Relaxed structures: Fm-3m KH(100) on I4/mmm BaO2(001)

8 cells of KH(100) on 9 of BaO2(001), with [010] along [100]; the film is strained by +1.1% and +1.1% in the plane and +0.0% along its normal. The learned potential PET-MAD placed the film on the substrate, for up to three pairs of terminations. DFT then relaxed up to 6 Å on each side of the interface, with the rest of the substrate held and the rest of the film rigid, and the same atoms of each slab alone.

The interface (54 Ba, 56 H, 56 K and 108 O atoms), relaxed in r2SCAN+rVV10:
274
Lattice="11.3711 0 0 0 11.3711 0 0 0 51.2" pbc="T T F"
O 3.787 3.781 6.603
O 7.577 3.781 6.603
O 11.367 3.781 6.603
O 3.787 7.572 6.603
O 7.577 7.572 6.603
O 11.367 7.572 6.603
O 3.787 11.362 6.603
O 7.577 11.362 6.603
O 11.367 11.362 6.603
Ba 1.89 1.882 7.361
Ba 5.68 1.882 7.361
Ba 9.47 1.882 7.361
Ba 1.89 5.672 7.361
Ba 5.68 5.672 7.361
Ba 9.47 5.672 7.361
Ba 1.89 9.462 7.361
Ba 5.68 9.462 7.361
Ba 9.47 9.462 7.361
O 3.784 3.783 8.096
O 7.574 3.783 8.096
O 11.365 3.783 8.096
O 3.784 7.573 8.096
O 7.574 7.573 8.096
O 11.365 7.573 8.096
O 3.784 11.364 8.096
O 7.574 11.364 8.096
O 11.365 11.364 8.096
O 1.892 1.897 9.999
O 5.683 1.897 9.999
O 9.473 1.897 9.999
O 1.892 5.687 9.999
O 5.683 5.687 9.999
O 9.473 5.687 9.999
O 1.892 9.477 9.999
O 5.683 9.477 9.999
O 9.473 9.477 9.999
Ba 3.787 3.784 10.741
Ba 7.577 3.784 10.741
Ba 11.368 3.784 10.741
Ba 3.787 7.574 10.741
Ba 7.577 7.574 10.741
Ba 11.368 7.574 10.741
Ba 3.787 11.365 10.741
Ba 7.577 11.365 10.741
Ba 11.368 11.365 10.741
O 1.895 1.895 11.478
O 5.686 1.895 11.478
O 9.476 1.895 11.478
O 1.895 5.686 11.478
O 5.686 5.686 11.478
O 9.476 5.686 11.478
O 1.895 9.476 11.478
O 5.686 9.476 11.478
O 9.476 9.476 11.478
O 0 0 13.395
O 3.79 0 13.395
O 7.581 0 13.395
O 0 3.79 13.395
O 3.79 3.79 13.395
O 7.581 3.79 13.395
O 0 7.581 13.395
O 3.79 7.581 13.395
O 7.581 7.581 13.395
Ba 1.895 1.895 14.14
Ba 5.686 1.895 14.14
Ba 9.476 1.895 14.14
Ba 1.895 5.686 14.14
Ba 5.686 5.686 14.14
Ba 9.476 5.686 14.14
Ba 1.895 9.476 14.14
Ba 5.686 9.476 14.14
Ba 9.476 9.476 14.14
O 0 0 14.885
O 3.79 0 14.885
O 7.581 0 14.885
O 0 3.79 14.885
O 3.79 3.79 14.885
O 7.581 3.79 14.885
O 0 7.581 14.885
O 3.79 7.581 14.885
O 7.581 7.581 14.885
O 1.895 1.895 16.801
O 5.686 1.895 16.801
O 9.476 1.895 16.801
O 1.895 5.686 16.801
O 5.686 5.686 16.801
O 9.476 5.686 16.801
O 1.895 9.476 16.801
O 5.686 9.476 16.801
O 9.476 9.476 16.801
Ba 0 0 17.546
Ba 3.79 0 17.546
Ba 7.581 0 17.546
Ba 0 3.79 17.546
Ba 3.79 3.79 17.546
Ba 7.581 3.79 17.546
Ba 0 7.581 17.546
Ba 3.79 7.581 17.546
Ba 7.581 7.581 17.546
O 1.895 1.895 18.291
O 5.686 1.895 18.291
O 9.476 1.895 18.291
O 1.895 5.686 18.291
O 5.686 5.686 18.291
O 9.476 5.686 18.291
O 1.895 9.476 18.291
O 5.686 9.476 18.291
O 9.476 9.476 18.291
O 0 0 20.207
O 3.79 0 20.207
O 7.581 0 20.207
O 0 3.79 20.207
O 3.79 3.79 20.207
O 7.581 3.79 20.207
O 0 7.581 20.207
O 3.79 7.581 20.207
O 7.581 7.581 20.207
Ba 1.888 1.9 20.947
Ba 5.692 1.903 20.944
Ba 9.474 5.685 20.923
Ba 1.887 9.469 20.946
Ba 5.693 9.466 20.943
Ba 9.477 1.877 20.966
Ba 1.912 5.684 20.965
Ba 5.67 5.684 20.97
Ba 9.477 9.491 20.968
O 0.02 0.001 21.69
O 3.793 0 21.681
O 7.56 0.001 21.689
O 3.789 3.771 21.69
O 7.59 3.797 21.686
O 11.364 3.8 21.686
O 3.789 7.602 21.69
O 7.589 7.575 21.686
O 11.365 7.571 21.686
O 1.885 1.904 23.62
O 5.692 1.911 23.618
O 9.48 1.855 23.612
O 1.939 5.687 23.613
O 5.645 5.686 23.61
O 9.474 5.688 23.605
O 1.882 9.473 23.62
O 5.695 9.466 23.617
O 9.481 9.52 23.612
Ba 3.793 -0.001 24.224
Ba 7.592 3.799 24.303
Ba 11.362 3.802 24.293
Ba 7.591 7.572 24.307
Ba 11.363 7.569 24.296
Ba 0.023 0.001 24.411
Ba 7.556 0.001 24.384
Ba 3.788 3.767 24.402
Ba 3.788 7.606 24.394
O 1.887 1.907 25.111
O 5.698 1.907 25.108
O 9.474 1.905 25.108
O 1.889 5.688 25.109
O 5.694 5.688 25.107
O 9.475 5.687 25.09
O 1.887 9.467 25.11
O 5.698 9.467 25.107
O 9.474 9.469 25.108
H 0.772 0.03 27.614
H 3.702 2.952 27.632
H 3.703 8.483 27.643
H 6.611 0.029 27.661
K 9.384 0.035 27.742
K 0.902 2.825 27.743
K 6.486 2.821 27.739
K 3.685 5.715 27.739
K 0.904 8.613 27.736
K 6.486 8.614 27.738
K 3.678 0.039 27.783
H 9.368 2.916 27.843
H 0.809 5.72 27.837
K 9.384 5.717 27.767
H 9.368 8.52 27.848
H 6.575 5.72 27.856
H 3.684 0.035 30.476
H 9.383 0.035 30.55
H 0.885 2.84 30.536
H 6.5 2.841 30.547
H 3.687 5.717 30.55
H 0.885 8.598 30.538
K 0.817 0.032 30.555
K 6.567 0.031 30.552
K 3.697 2.909 30.554
K 9.373 2.897 30.554
K 0.829 5.721 30.553
K 6.556 5.72 30.556
H 9.382 5.717 30.612
K 3.697 8.529 30.551
K 9.374 8.54 30.554
H 6.5 8.596 30.55
H 0.85 0.034 33.351
K 3.692 0.034 33.351
H 6.535 0.034 33.351
K 9.378 0.034 33.351
K 0.85 2.876 33.351
H 3.692 2.876 33.351
K 6.535 2.876 33.351
H 9.378 2.876 33.351
H 0.85 5.719 33.351
K 3.692 5.719 33.351
H 6.535 5.719 33.351
K 9.378 5.719 33.351
K 0.85 8.562 33.351
H 3.692 8.562 33.351
K 6.535 8.562 33.351
H 9.378 8.562 33.351
K 0.85 0.034 36.161
H 3.692 0.034 36.161
K 6.535 0.034 36.161
H 9.378 0.034 36.161
H 0.85 2.876 36.161
K 3.692 2.876 36.161
H 6.535 2.876 36.161
K 9.378 2.876 36.161
K 0.85 5.719 36.161
H 3.692 5.719 36.161
K 6.535 5.719 36.161
H 9.378 5.719 36.161
H 0.85 8.562 36.161
K 3.692 8.562 36.161
H 6.535 8.562 36.161
K 9.378 8.562 36.161
H 0.85 0.034 38.972
K 3.692 0.034 38.972
H 6.535 0.034 38.972
K 9.378 0.034 38.972
K 0.85 2.876 38.972
H 3.692 2.876 38.972
K 6.535 2.876 38.972
H 9.378 2.876 38.972
H 0.85 5.719 38.972
K 3.692 5.719 38.972
H 6.535 5.719 38.972
K 9.378 5.719 38.972
K 0.85 8.562 38.972
H 3.692 8.562 38.972
K 6.535 8.562 38.972
H 9.378 8.562 38.972
K 0.859 0.041 41.776
H 3.69 0.036 41.783
K 6.544 0.041 41.776
H 9.376 0.036 41.783
H 0.848 2.879 41.783
K 3.702 2.884 41.776
H 6.533 2.879 41.783
K 9.387 2.884 41.776
K 0.859 5.727 41.776
H 3.69 5.721 41.783
K 6.544 5.727 41.776
H 9.376 5.721 41.783
H 0.848 8.564 41.783
K 3.702 8.569 41.776
H 6.533 8.564 41.783
K 9.387 8.569 41.776
H 0.842 0.029 44.542
H 6.527 0.029 44.542
H 3.684 2.871 44.542
H 9.37 2.871 44.542
H 0.842 5.714 44.542
H 6.527 5.714 44.542
H 3.684 8.557 44.542
H 9.37 8.557 44.542
K 3.69 0.033 44.586
K 9.376 0.033 44.586
K 0.848 2.875 44.586
K 6.533 2.875 44.586
K 3.69 5.718 44.586
K 9.376 5.718 44.586
K 0.848 8.561 44.586
K 6.533 8.561 44.586

The strained slab of Fm-3m KH(100) alone (56 H and 56 K atoms), relaxed in r2SCAN+rVV10:
112
Lattice="11.3711 0 0 0 11.3711 0 0 0 30.24" pbc="T T F"
H 0.841 0.033 6.747
K 3.688 0.034 6.702
H 6.521 0.03 6.746
K 9.376 0.035 6.702
K 0.848 2.878 6.704
H 3.684 2.874 6.746
K 6.535 2.879 6.706
H 9.371 2.873 6.744
H 0.838 5.718 6.744
K 3.692 5.722 6.699
H 6.527 5.711 6.745
K 9.374 5.72 6.703
K 0.849 8.565 6.708
H 3.682 8.561 6.747
K 6.533 8.562 6.707
H 9.369 8.563 6.744
K 0.844 0.039 9.52
H 3.687 0.034 9.512
K 6.529 0.035 9.521
H 9.375 0.034 9.509
H 0.847 2.878 9.51
K 3.691 2.878 9.518
H 6.53 2.874 9.512
K 9.378 2.875 9.519
K 0.845 5.718 9.52
H 3.685 5.722 9.504
K 6.534 5.716 9.521
H 9.369 5.719 9.509
H 0.845 8.564 9.511
K 3.69 8.562 9.518
H 6.532 8.558 9.506
K 9.378 8.564 9.519
H 0.852 0.033 12.306
K 3.695 0.033 12.306
H 6.537 0.033 12.306
K 9.38 0.033 12.306
K 0.852 2.876 12.306
H 3.695 2.876 12.306
K 6.537 2.876 12.306
H 9.38 2.876 12.306
H 0.852 5.718 12.306
K 3.695 5.718 12.306
H 6.537 5.718 12.306
K 9.38 5.718 12.306
K 0.852 8.561 12.306
H 3.695 8.561 12.306
K 6.537 8.561 12.306
H 9.38 8.561 12.306
K 0.852 0.033 15.117
H 3.695 0.033 15.117
K 6.537 0.033 15.117
H 9.38 0.033 15.117
H 0.852 2.876 15.117
K 3.695 2.876 15.117
H 6.537 2.876 15.117
K 9.38 2.876 15.117
K 0.852 5.718 15.117
H 3.695 5.718 15.117
K 6.537 5.718 15.117
H 9.38 5.718 15.117
H 0.852 8.561 15.117
K 3.695 8.561 15.117
H 6.537 8.561 15.117
K 9.38 8.561 15.117
H 0.852 0.033 17.927
K 3.695 0.033 17.927
H 6.537 0.033 17.927
K 9.38 0.033 17.927
K 0.852 2.876 17.927
H 3.695 2.876 17.927
K 6.537 2.876 17.927
H 9.38 2.876 17.927
H 0.852 5.718 17.927
K 3.695 5.718 17.927
H 6.537 5.718 17.927
K 9.38 5.718 17.927
K 0.852 8.561 17.927
H 3.695 8.561 17.927
K 6.537 8.561 17.927
H 9.38 8.561 17.927
K 0.861 0.041 20.731
H 3.693 0.035 20.738
K 6.547 0.041 20.731
H 9.379 0.035 20.738
H 0.85 2.878 20.738
K 3.704 2.883 20.731
H 6.536 2.878 20.738
K 9.39 2.883 20.731
K 0.861 5.726 20.731
H 3.693 5.721 20.738
K 6.547 5.726 20.731
H 9.379 5.721 20.738
H 0.85 8.564 20.738
K 3.704 8.569 20.731
H 6.536 8.564 20.738
K 9.39 8.569 20.731
H 0.844 0.028 23.497
K 3.693 0.032 23.541
H 6.53 0.028 23.497
K 9.379 0.032 23.541
K 0.85 2.875 23.541
H 3.687 2.871 23.497
K 6.536 2.875 23.541
H 9.373 2.871 23.497
H 0.844 5.713 23.497
K 3.693 5.718 23.541
H 6.53 5.713 23.497
K 9.379 5.718 23.541
K 0.85 8.56 23.541
H 3.687 8.556 23.497
K 6.536 8.56 23.541
H 9.373 8.556 23.497
